Relaxed structures from a DFT study of gaseous GaH3(NMe3); name: trihydrido(trimethylamine)gallium

They can include metastable forms and fragments. An ion may have rearranged or come apart. Learned potentials proposed many of the starting structures.

The neutral form of GaH3(NMe3) (3 C, 1 Ga, 12 H and 1 N atoms, singlet), relaxed in ωB97X-D3(BJ):
17
pbc="F F F"
Ga -0.333 -1.359 -1.38
H -0.511 -0.408 -2.635
H 1.022 -2.173 -1.266
H -1.638 -2.022 -0.774
C -1.142 1.001 0.177
N 0.027 0.111 0.112
C 0.226 -0.574 1.399
C 1.232 0.867 -0.262
H -1.292 1.472 -0.804
H -0.999 1.784 0.943
H -2.034 0.409 0.422
H 0.417 0.153 2.208
H -0.671 -1.161 1.638
H 1.081 -1.26 1.314
H 1.073 1.338 -1.242
H 1.459 1.646 0.488
H 2.082 0.176 -0.34

The cation of GaH3(NMe3) (3 C, 1 Ga, 12 H and 1 N atoms, charge +1, doublet), relaxed in ωB97X-D3(BJ):
17
pbc="F F F"
Ga -0.115 -1.355 -1.245
H -1.068 -0.729 -2.456
H 1.103 -2.285 -1.32
H -1.739 -1.696 -1.343
C -1.138 0.962 0.156
N 0.069 0.092 0.122
C 0.268 -0.56 1.447
C 1.271 0.898 -0.232
H -1.283 1.429 -0.827
H -1.007 1.747 0.916
H -2.02 0.358 0.407
H 0.413 0.208 2.222
H -0.617 -1.161 1.699
H 1.155 -1.207 1.411
H 1.124 1.369 -1.215
H 1.428 1.684 0.522
H 2.156 0.247 -0.265

The anion of GaH3(NMe3) (3 C, 1 Ga, 12 H and 1 N atoms, charge -1, doublet), relaxed in ωB97X-D3(BJ):
17
pbc="F F F"
Ga -0.684 2.668 2.48
H -1.305 3.851 3.387
H -1.507 1.282 2.616
H -0.499 3.102 0.932
C 0.566 -1.836 -1.647
N -0.129 -0.787 -0.933
C -0.342 -1.146 0.462
C 0.572 0.485 -1.043
H 1.587 -2.032 -1.241
H -0.006 -2.777 -1.591
H 0.674 -1.564 -2.711
H -0.959 -2.058 0.521
H -0.861 -0.333 0.991
H 0.615 -1.338 0.998
H 0.036 1.266 -0.485
H 0.634 0.785 -2.102
H 1.607 0.431 -0.635
